Relaxed structures: R-3c NaNO3(10-11) on Pca21 ZrO2(210)

2 cells of NaNO3(10-11) on 1 of ZrO2(210), with [1-210] along [001]; the film is strained by +3.5% and +1.0% in the plane and −0.3% along its normal. The learned potential PET-MAD placed the film on the substrate, for up to three pairs of terminations. DFT then relaxed up to 6 Å on each side of the interface, with the rest of the substrate held and the rest of the film rigid, and the same atoms of each slab alone.

The strained slab of R-3c NaNO3(10-11) alone (18 N, 18 Na and 54 O atoms), relaxed in r2SCAN+rVV10:
90
Lattice="5.0854 0 0 0 11.4182 0 0 0 32" pbc="T T F"
O 2.674 0.732 6.672
Na 4.878 1.619 6.715
O 0.777 3.717 6.92
O 3.872 4.543 7.137
N 5.04 4.45 7.539
N 2.209 0.024 7.589
O 0.971 11.217 7.624
O 2.951 10.97 8.479
O 0.341 5.058 8.57
Na 2.328 3.802 8.702
O 1.713 8.204 8.693
Na 4.842 9.484 8.697
O 4.114 2.233 8.827
O 1.013 1.985 9.671
N 2.335 7.835 9.699
O 3.593 7.808 9.699
N 4.852 1.956 9.799
Na 2.368 0.311 10.742
O 3.064 4.597 10.748
Na 4.913 6.079 10.655
O 1.71 7.475 10.733
O 0.461 10.339 10.754
O 4.333 1.634 10.889
O 1.163 4.345 11.759
N 2.413 4.367 11.795
O 3.677 10.059 11.81
N 4.927 10.089 11.814
O 1.715 1.143 12.834
O 4.258 6.852 12.834
Na 4.912 2.65 12.851
O 3.02 4.164 12.868
Na 2.369 8.359 12.851
O 0.477 9.873 12.868
N 2.35 0.926 13.899
O 3.611 0.924 13.898
O 1.068 6.633 13.898
N 4.893 6.635 13.899
O 0.478 3.4 14.931
Na 2.368 4.911 14.95
O 3.02 9.109 14.931
Na 4.911 10.62 14.95
O 1.716 0.711 14.965
O 4.259 6.42 14.965
O 3.67 3.184 15.994
N 4.927 3.186 15.996
O 1.127 8.893 15.994
N 2.384 8.895 15.996
Na 2.369 1.461 17.045
O 1.715 5.662 17.028
Na 4.912 7.17 17.045
O 4.258 11.371 17.028
O 0.477 2.974 17.062
O 3.02 8.683 17.062
N 2.35 5.445 18.093
O 3.611 5.444 18.092
O 1.068 11.153 18.092
N 4.893 11.154 18.093
O 3.02 2.211 19.125
Na 4.911 3.721 19.144
O 0.478 7.92 19.125
Na 2.368 9.431 19.144
O 1.716 5.231 19.159
O 4.259 10.94 19.159
O 1.143 2.026 20.187
N 2.393 1.998 20.182
O 3.694 7.737 20.22
N 4.944 7.707 20.19
O 1.78 10.431 21.107
O 3.015 1.753 21.236
O 0.502 7.468 21.238
Na 4.912 0.352 21.259
O 4.267 4.631 21.261
Na 2.364 6.011 21.34
N 2.297 10.132 22.2
O 1.052 4.293 22.302
N 4.878 4.292 22.308
O 3.542 10.098 22.326
O 1.554 9.865 23.17
Na 2.331 2.635 23.292
O 4.258 3.945 23.318
Na 4.863 8.268 23.281
O 2.862 7.052 23.398
O 0.414 1.17 23.51
N 4.786 0.712 24.434
O 3.539 0.898 24.407
N 2.485 7.627 24.448
O 1.317 7.518 24.846
O 3.314 8.354 25.076
Na 2.348 10.474 25.254
O 0.2 0.058 25.365
